Relaxed structures: K(110) on NbC(001) (rock salt structure)

The metal film is strained to fit the substrate, and the learned potential PET-MAD placed it. DFT then relaxed the substrate's upper half and the film's two nearest planes, with the rest of the film rigid.

The interface (48 C, 24 K and 48 Nb atoms), relaxed in r2SCAN+rVV10:
120
Lattice="9.4936 0 0 0 12.6581 0 0 0 32.1165" pbc="T T F"
C -0.001 -0.001 5.5
C 3.164 -0.001 5.5
C 6.328 -0.001 5.5
C -0.001 3.163 5.5
C 3.164 3.163 5.5
C 6.328 3.163 5.5
C -0.001 6.328 5.5
C 3.164 6.328 5.5
C 6.328 6.328 5.5
C -0.001 9.492 5.5
C 3.164 9.492 5.5
C 6.328 9.492 5.5
Nb 1.582 1.582 5.676
Nb 4.746 1.582 5.676
Nb 7.911 1.582 5.676
Nb 1.582 4.746 5.676
Nb 4.746 4.746 5.676
Nb 7.911 4.746 5.676
Nb 1.582 7.911 5.676
Nb 4.746 7.911 5.676
Nb 7.911 7.911 5.676
Nb 1.582 11.075 5.676
Nb 4.746 11.075 5.676
Nb 7.911 11.075 5.676
Nb 0 0 7.774
Nb 3.165 0 7.774
Nb 6.329 0 7.774
C 1.582 1.582 7.774
C 4.747 1.582 7.774
C 7.911 1.582 7.774
Nb 0 3.165 7.774
Nb 3.165 3.165 7.774
Nb 6.329 3.165 7.774
C 1.582 4.747 7.774
C 4.747 4.747 7.774
C 7.911 4.747 7.774
Nb 0 6.329 7.774
Nb 3.165 6.329 7.774
Nb 6.329 6.329 7.774
C 1.582 7.911 7.774
C 4.747 7.911 7.774
C 7.911 7.911 7.774
Nb 0 9.494 7.774
Nb 3.165 9.494 7.774
Nb 6.329 9.494 7.774
C 1.582 11.076 7.774
C 4.747 11.076 7.774
C 7.911 11.076 7.774
Nb 1.574 1.584 9.927
Nb 4.754 1.579 9.923
Nb 7.918 1.582 9.934
Nb 7.913 4.742 9.948
Nb 1.585 4.752 9.943
Nb 4.747 4.76 9.932
Nb 7.915 7.914 9.941
Nb 1.584 11.073 9.941
Nb 4.748 11.069 9.937
C 3.165 0 10.037
C 3.168 3.166 10.035
C 6.328 3.164 10.049
Nb 1.582 7.911 9.954
Nb 4.748 7.911 9.955
Nb 7.913 11.082 9.951
C 0.003 0.002 10.065
C 6.331 0.001 10.058
C 0.003 3.165 10.064
C -0.001 6.327 10.07
C 3.165 6.332 10.076
C 6.334 6.33 10.07
C 0.001 9.497 10.07
C 3.165 9.492 10.076
C 6.332 9.495 10.074
Nb 0.013 0.012 12.113
Nb 3.169 0.014 12.068
Nb 6.318 0.011 12.102
Nb 0.008 3.156 12.113
Nb 3.175 3.155 12.066
Nb 6.316 3.154 12.088
Nb 3.164 6.324 12.132
Nb 6.335 6.32 12.118
Nb 9.49 6.316 12.119
Nb 3.164 9.498 12.131
Nb 6.334 9.503 12.126
Nb 9.492 9.506 12.119
C 1.596 1.585 12.292
C 4.742 1.583 12.265
C 7.908 1.584 12.336
C 1.587 4.738 12.322
C 4.748 4.738 12.322
C 7.91 4.738 12.298
C 1.577 7.911 12.313
C 4.752 7.911 12.303
C 7.915 7.911 12.336
C 1.587 11.086 12.322
C 4.744 11.085 12.329
C 7.913 11.085 12.302
K 2.565 3.927 15.233
K 7.552 3.891 15.221
K 5.181 7.83 15.267
K 0.65 7.889 15.259
K 3.011 11.812 15.27
K 7.826 11.832 15.255
K 5.014 1.851 18.932
K 0.271 1.834 18.977
K 7.899 6.067 19.132
K 3.141 6.054 19.165
K 1.289 10.204 19.172
K 6.023 10.213 19.15
K 1.77 3.718 22.847
K 6.516 3.718 22.847
K 0.187 7.937 22.847
K 4.934 7.937 22.847
K 3.352 12.157 22.847
K 8.099 12.157 22.847
K 0.188 1.608 26.596
K 4.934 1.608 26.596
K 3.352 5.828 26.596
K 8.099 5.828 26.596
K 1.77 10.047 26.596
K 6.516 10.047 26.596

The strained film alone (24 K atoms), relaxed in r2SCAN+rVV10:
24
Lattice="9.4936 0 0 0 12.6581 0 0 0 32.1165" pbc="T T F"
K 2.608 3.805 15.236
K 7.46 3.813 15.217
K 5.211 7.838 15.308
K 0.554 7.855 15.278
K 3.053 11.907 15.368
K 7.843 11.937 15.361
K 0.259 1.827 18.938
K 5.009 1.849 18.907
K 3.155 6.049 19.125
K 7.917 6.062 19.099
K 1.325 10.197 19.159
K 6.06 10.213 19.152
K 1.77 3.718 22.847
K 6.516 3.718 22.847
K 0.187 7.937 22.847
K 4.934 7.937 22.847
K 3.352 12.157 22.847
K 8.099 12.157 22.847
K 0.188 1.608 26.596
K 4.934 1.608 26.596
K 3.352 5.828 26.596
K 8.099 5.828 26.596
K 1.77 10.047 26.596
K 6.516 10.047 26.596

The substrate's slab alone (48 C and 48 Nb atoms), relaxed in r2SCAN+rVV10:
96
Lattice="9.4936 0 0 0 12.6581 0 0 0 32.1165" pbc="T T F"
C -0.001 -0.001 5.5
C 3.164 -0.001 5.5
C 6.328 -0.001 5.5
C -0.001 3.163 5.5
C 3.164 3.163 5.5
C 6.328 3.163 5.5
C -0.001 6.328 5.5
C 3.164 6.328 5.5
C 6.328 6.328 5.5
C -0.001 9.492 5.5
C 3.164 9.492 5.5
C 6.328 9.492 5.5
Nb 1.582 1.582 5.676
Nb 4.746 1.582 5.676
Nb 7.911 1.582 5.676
Nb 1.582 4.746 5.676
Nb 4.746 4.746 5.676
Nb 7.911 4.746 5.676
Nb 1.582 7.911 5.676
Nb 4.746 7.911 5.676
Nb 7.911 7.911 5.676
Nb 1.582 11.075 5.676
Nb 4.746 11.075 5.676
Nb 7.911 11.075 5.676
Nb 0 0 7.774
Nb 3.165 0 7.774
Nb 6.329 0 7.774
C 1.582 1.582 7.774
C 4.747 1.582 7.774
C 7.911 1.582 7.774
Nb 0 3.165 7.774
Nb 3.165 3.165 7.774
Nb 6.329 3.165 7.774
C 1.582 4.747 7.774
C 4.747 4.747 7.774
C 7.911 4.747 7.774
Nb 0 6.329 7.774
Nb 3.165 6.329 7.774
Nb 6.329 6.329 7.774
C 1.582 7.911 7.774
C 4.747 7.911 7.774
C 7.911 7.911 7.774
Nb 0 9.494 7.774
Nb 3.165 9.494 7.774
Nb 6.329 9.494 7.774
C 1.582 11.076 7.774
C 4.747 11.076 7.774
C 7.911 11.076 7.774
Nb 1.581 1.581 9.94
Nb 4.746 1.581 9.94
Nb 7.91 1.581 9.94
Nb 1.581 4.745 9.94
Nb 4.746 4.745 9.94
Nb 7.91 4.745 9.94
Nb 1.581 7.91 9.94
Nb 4.746 7.91 9.94
Nb 7.91 7.91 9.94
Nb 1.581 11.074 9.94
Nb 4.746 11.074 9.94
Nb 7.91 11.074 9.94
C 3.163 3.163 10.056
C 6.328 3.163 10.056
C 9.492 3.163 10.056
C 3.163 6.327 10.056
C 6.328 6.327 10.056
C 9.492 6.327 10.056
C 3.163 9.492 10.056
C 6.328 9.492 10.056
C 9.492 9.492 10.056
C 3.163 12.657 10.056
C 6.328 12.657 10.056
C 9.492 12.657 10.056
Nb 3.163 3.163 12.105
Nb 6.328 3.163 12.105
Nb 9.492 3.163 12.105
Nb 3.163 6.328 12.105
Nb 6.328 6.328 12.105
Nb 9.492 6.328 12.105
Nb 3.163 9.492 12.105
Nb 6.328 9.492 12.105
Nb 9.492 9.492 12.105
Nb 3.163 12.657 12.105
Nb 6.328 12.657 12.105
Nb 9.492 12.657 12.105
C 1.581 1.581 12.273
C 4.746 1.581 12.273
C 7.91 1.581 12.273
C 1.581 4.745 12.273
C 4.746 4.745 12.273
C 7.91 4.745 12.273
C 1.581 7.91 12.273
C 4.746 7.91 12.273
C 7.91 7.91 12.273
C 1.581 11.074 12.273
C 4.746 11.074 12.273
C 7.91 11.074 12.273

The strained film alone (24 K atoms), relaxed in r2SCAN+rVV10:
24
Lattice="9.4936 0 0 0 12.6581 0 0 0 32.1165" pbc="T T F"
K 1.856 3.683 14.52
K 6.603 3.683 14.52
K 0.274 7.902 14.52
K 5.021 7.902 14.52
K 3.439 12.121 14.52
K 8.185 12.121 14.52
K 0.264 1.578 18.371
K 5.01 1.578 18.371
K 3.428 5.797 18.371
K 8.175 5.797 18.371
K 1.846 10.017 18.371
K 6.593 10.017 18.371
K 1.851 3.683 22.067
K 6.598 3.683 22.067
K 0.269 7.902 22.067
K 5.016 7.902 22.067
K 3.433 12.122 22.067
K 8.18 12.122 22.067
K 0.269 1.573 25.816
K 5.016 1.573 25.816
K 3.433 5.793 25.816
K 8.18 5.793 25.816
K 1.851 10.012 25.816
K 6.598 10.012 25.816
